Relaxed structures from a DFT study of SiOH adsorbed on Si-terminated tetragonal MoSi2(112)

They can include metastable forms and reference structures, such as a clean host or a free molecule. Learned potentials proposed many of the starting structures, and made any amorphous part.

A slab (HMo24OSi61), relaxed in rev-vdW-DF2 with the first 48 atoms held:
87
Lattice="12.8556 0 0 -3.222 9.6417 0 0 0 25" pbc="T T F"
Si 3.178 3.18 6
Si 9.606 3.18 6
Si -0.039 6.394 6
Si 6.389 6.394 6
Si 3.172 9.608 6
Si 9.6 9.608 6
Si 5.609 2.397 6.673
Si 12.036 2.397 6.673
Si 2.392 5.611 6.673
Si 8.82 5.611 6.673
Si -0.825 8.825 6.673
Si 5.603 8.825 6.673
Mo 1.581 1.583 7.321
Mo 8.009 1.583 7.321
Mo 4.793 4.797 7.321
Mo 11.22 4.797 7.321
Mo 1.576 8.011 7.321
Mo 8.004 8.011 7.321
Si 3.982 0.769 7.968
Si 10.41 0.769 7.968
Si 0.765 3.983 7.968
Si 7.193 3.983 7.968
Si 3.977 7.197 7.968
Si 10.404 7.197 7.968
Si 3.196 3.199 8.641
Si 9.624 3.199 8.641
Si -0.02 6.413 8.641
Si 6.407 6.413 8.641
Si 3.191 9.627 8.641
Si 9.619 9.627 8.641
Mo 5.597 2.385 9.289
Mo 12.024 2.385 9.289
Mo 2.38 5.599 9.289
Mo 8.808 5.599 9.289
Mo -0.836 8.813 9.289
Mo 5.591 8.813 9.289
Si 1.57 1.571 9.937
Si 7.997 1.571 9.937
Si 4.781 4.785 9.937
Si 11.209 4.785 9.937
Si 1.564 7.999 9.937
Si 7.992 7.999 9.937
Si 4 0.787 10.609
Si 10.428 0.787 10.609
Si 0.784 4.001 10.609
Si 7.212 4.001 10.609
Si 3.995 7.215 10.609
Si 10.423 7.215 10.609
Mo 3.184 3.191 11.271
Mo 9.614 3.187 11.27
Mo -0.037 6.407 11.271
Mo 6.411 6.407 11.274
Mo 3.185 9.627 11.283
Mo 9.612 9.611 11.287
Si 5.619 2.395 11.859
Si 12.021 2.408 11.865
Si 2.388 5.617 11.857
Si 8.82 5.596 11.873
Si -0.832 8.833 11.868
Si 5.601 8.812 11.909
Si 8.044 7.974 12.512
Si 1.608 1.599 12.687
Si 8.011 1.595 12.705
Si 4.772 4.788 12.702
Si 11.223 4.774 12.723
Si 1.56 7.988 12.704
Mo 4.014 0.827 13.178
Mo 10.475 0.772 13.171
Mo 0.811 4.047 13.173
Mo 7.243 4.032 13.187
Mo -2.412 7.236 13.183
Mo 4.001 7.225 13.157
Si 9.665 3.101 13.885
Si 3.16 3.202 13.877
Si -0.02 6.375 13.874
Si 6.363 6.395 13.87
Si -3.195 9.596 13.876
Si 3.07 9.618 13.859
Si -0.531 2.3 14.347
Si 5.532 2.633 14.348
Si 9.149 5.416 14.359
Si 2.5 5.652 14.361
Si -0.578 8.73 14.368
Si 5.305 9.144 14.443
Si 7.492 8.417 14.891
O 8.027 8.228 16.449
H 8.906 7.816 16.534

A slab (HMo24OSi61), relaxed in rev-vdW-DF2 with the first 48 atoms held:
87
Lattice="12.8556 0 0 -3.222 9.6417 0 0 0 25" pbc="T T F"
Si 3.178 3.18 6
Si 9.606 3.18 6
Si -0.039 6.394 6
Si 6.389 6.394 6
Si 3.172 9.608 6
Si 9.6 9.608 6
Si 5.609 2.397 6.673
Si 12.036 2.397 6.673
Si 2.392 5.611 6.673
Si 8.82 5.611 6.673
Si -0.825 8.825 6.673
Si 5.603 8.825 6.673
Mo 1.581 1.583 7.321
Mo 8.009 1.583 7.321
Mo 4.793 4.797 7.321
Mo 11.22 4.797 7.321
Mo 1.576 8.011 7.321
Mo 8.004 8.011 7.321
Si 3.982 0.769 7.968
Si 10.41 0.769 7.968
Si 0.765 3.983 7.968
Si 7.193 3.983 7.968
Si 3.977 7.197 7.968
Si 10.404 7.197 7.968
Si 3.196 3.199 8.641
Si 9.624 3.199 8.641
Si -0.02 6.413 8.641
Si 6.407 6.413 8.641
Si 3.191 9.627 8.641
Si 9.619 9.627 8.641
Mo 5.597 2.385 9.289
Mo 12.024 2.385 9.289
Mo 2.38 5.599 9.289
Mo 8.808 5.599 9.289
Mo -0.836 8.813 9.289
Mo 5.591 8.813 9.289
Si 1.57 1.571 9.937
Si 7.997 1.571 9.937
Si 4.781 4.785 9.937
Si 11.209 4.785 9.937
Si 1.564 7.999 9.937
Si 7.992 7.999 9.937
Si 4 0.787 10.609
Si 10.428 0.787 10.609
Si 0.784 4.001 10.609
Si 7.212 4.001 10.609
Si 3.995 7.215 10.609
Si 10.423 7.215 10.609
Mo 3.181 3.193 11.266
Mo 9.627 3.189 11.287
Mo -0.031 6.401 11.273
Mo 6.41 6.414 11.276
Mo 3.182 9.617 11.263
Mo 9.607 9.617 11.281
Si 5.611 2.394 11.858
Si 12.036 2.398 11.876
Si 2.391 5.614 11.858
Si 8.811 5.602 11.911
Si -0.822 8.824 11.863
Si 5.596 8.817 11.87
Si 7.981 8.046 12.508
Si 1.607 1.599 12.708
Si 7.976 1.564 12.703
Si 4.772 4.779 12.711
Si 11.232 4.801 12.707
Si 1.576 8 12.728
Mo 4.031 0.822 13.174
Mo 10.463 0.789 13.187
Mo 0.801 4.035 13.179
Mo 7.229 4.003 13.16
Mo 4.035 7.235 13.182
Mo 10.42 7.261 13.184
Si 6.346 0.006 13.863
Si 9.61 3.066 13.856
Si 3.168 3.207 13.874
Si -0.024 6.404 13.88
Si 6.385 6.353 13.867
Si -3.185 9.63 13.855
Si -0.607 2.336 14.392
Si 5.556 2.601 14.361
Si 9.163 5.303 14.45
Si 2.452 5.686 14.356
Si -0.657 8.816 14.365
Si 5.432 9.109 14.366
Si 8.388 7.473 14.888
O 8.246 8.044 16.436
H 7.76 8.885 16.52

A slab (HMo24OSi61), relaxed in rev-vdW-DF2 with the first 48 atoms held:
87
Lattice="12.8556 0 0 -3.222 9.6417 0 0 0 25" pbc="T T F"
Si 3.178 3.18 6
Si 9.606 3.18 6
Si -0.039 6.394 6
Si 6.389 6.394 6
Si 3.172 9.608 6
Si 9.6 9.608 6
Si 5.609 2.397 6.673
Si 12.036 2.397 6.673
Si 2.392 5.611 6.673
Si 8.82 5.611 6.673
Si -0.825 8.825 6.673
Si 5.603 8.825 6.673
Mo 1.581 1.583 7.321
Mo 8.009 1.583 7.321
Mo 4.793 4.797 7.321
Mo 11.22 4.797 7.321
Mo 1.576 8.011 7.321
Mo 8.004 8.011 7.321
Si 3.982 0.769 7.968
Si 10.41 0.769 7.968
Si 0.765 3.983 7.968
Si 7.193 3.983 7.968
Si 3.977 7.197 7.968
Si 10.404 7.197 7.968
Si 3.196 3.199 8.641
Si 9.624 3.199 8.641
Si -0.02 6.413 8.641
Si 6.407 6.413 8.641
Si 3.191 9.627 8.641
Si 9.619 9.627 8.641
Mo 5.597 2.385 9.289
Mo 12.024 2.385 9.289
Mo 2.38 5.599 9.289
Mo 8.808 5.599 9.289
Mo -0.836 8.813 9.289
Mo 5.591 8.813 9.289
Si 1.57 1.571 9.937
Si 7.997 1.571 9.937
Si 4.781 4.785 9.937
Si 11.209 4.785 9.937
Si 1.564 7.999 9.937
Si 7.992 7.999 9.937
Si 4 0.787 10.609
Si 10.428 0.787 10.609
Si 0.784 4.001 10.609
Si 7.212 4.001 10.609
Si 3.995 7.215 10.609
Si 10.423 7.215 10.609
Mo 3.19 3.187 11.255
Mo 9.63 3.179 11.32
Mo -0.033 6.403 11.268
Mo 6.392 6.409 11.254
Mo 3.176 9.621 11.27
Mo 9.617 9.62 11.276
Si 2.394 5.619 11.842
Si 5.597 8.818 11.832
Si 5.608 2.396 11.857
Si 8.834 5.609 11.858
Si -0.829 8.819 11.854
Si 12.027 2.398 11.97
Si 1.624 1.59 12.602
Si 7.99 1.604 12.723
Si 4.768 4.792 12.717
Si 11.249 4.8 12.735
Si 1.569 7.998 12.721
Si 7.98 8.014 12.698
Mo 4.012 0.815 13.181
Mo 10.437 0.766 13.206
Mo 0.841 4.023 13.159
Mo 7.199 4.04 13.153
Mo -2.409 7.242 13.174
Mo 4.004 7.234 13.174
Si 6.341 6.428 13.842
Si 6.364 0.023 13.863
Si 3.17 3.185 13.855
Si 9.502 3.361 13.888
Si -0.021 6.363 13.872
Si 9.594 9.568 13.869
Si 2.452 5.646 14.322
Si -0.633 8.739 14.335
Si 5.491 8.992 14.285
Si 5.546 2.596 14.358
Si 8.654 5.914 14.35
Si -0.231 2.215 14.57
Si 10.52 1.957 15.419
O 9.98 1.841 16.977
H 9.029 1.681 17.104

A slab (HMo24OSi61), relaxed in rev-vdW-DF2 with the first 48 atoms held:
87
Lattice="12.8556 0 0 -3.222 9.6417 0 0 0 25" pbc="T T F"
Si 3.178 3.18 6
Si 9.606 3.18 6
Si -0.039 6.394 6
Si 6.389 6.394 6
Si 3.172 9.608 6
Si 9.6 9.608 6
Si 5.609 2.397 6.673
Si 12.036 2.397 6.673
Si 2.392 5.611 6.673
Si 8.82 5.611 6.673
Si -0.825 8.825 6.673
Si 5.603 8.825 6.673
Mo 1.581 1.583 7.321
Mo 8.009 1.583 7.321
Mo 4.793 4.797 7.321
Mo 11.22 4.797 7.321
Mo 1.576 8.011 7.321
Mo 8.004 8.011 7.321
Si 3.982 0.769 7.968
Si 10.41 0.769 7.968
Si 0.765 3.983 7.968
Si 7.193 3.983 7.968
Si 3.977 7.197 7.968
Si 10.404 7.197 7.968
Si 3.196 3.199 8.641
Si 9.624 3.199 8.641
Si -0.02 6.413 8.641
Si 6.407 6.413 8.641
Si 3.191 9.627 8.641
Si 9.619 9.627 8.641
Mo 5.597 2.385 9.289
Mo 12.024 2.385 9.289
Mo 2.38 5.599 9.289
Mo 8.808 5.599 9.289
Mo -0.836 8.813 9.289
Mo 5.591 8.813 9.289
Si 1.57 1.571 9.937
Si 7.997 1.571 9.937
Si 4.781 4.785 9.937
Si 11.209 4.785 9.937
Si 1.564 7.999 9.937
Si 7.992 7.999 9.937
Si 4 0.787 10.609
Si 10.428 0.787 10.609
Si 0.784 4.001 10.609
Si 7.212 4.001 10.609
Si 3.995 7.215 10.609
Si 10.423 7.215 10.609
Mo 3.202 3.179 11.32
Mo 9.618 3.187 11.255
Mo -0.035 6.409 11.254
Mo 6.395 6.403 11.268
Mo 3.189 9.62 11.276
Mo 9.604 9.621 11.269
Si 8.821 5.62 11.842
Si -0.831 8.818 11.832
Si 12.036 2.395 11.857
Si 2.406 5.609 11.858
Si 5.599 8.819 11.854
Si 5.599 2.398 11.97
Si 8.051 1.59 12.602
Si 1.562 1.604 12.723
Si 4.821 4.8 12.735
Si 11.196 4.792 12.717
Si 1.553 8.015 12.698
Si 7.997 7.998 12.721
Mo 4.009 0.766 13.206
Mo 10.439 0.815 13.18
Mo 0.771 4.039 13.153
Mo 7.268 4.023 13.159
Mo 4.018 7.242 13.174
Mo 10.432 7.234 13.174
Si -0.086 6.428 13.842
Si 12.792 0.023 13.863
Si 9.597 3.185 13.855
Si 3.074 3.362 13.887
Si 6.407 6.364 13.872
Si 3.166 9.568 13.869
Si 8.882 5.644 14.322
Si 5.793 8.74 14.335
Si -0.937 8.992 14.286
Si 11.972 2.597 14.358
Si 2.226 5.915 14.35
Si 6.196 2.215 14.57
Si 4.091 1.958 15.419
O 3.547 1.846 16.976
H 2.594 1.698 17.1
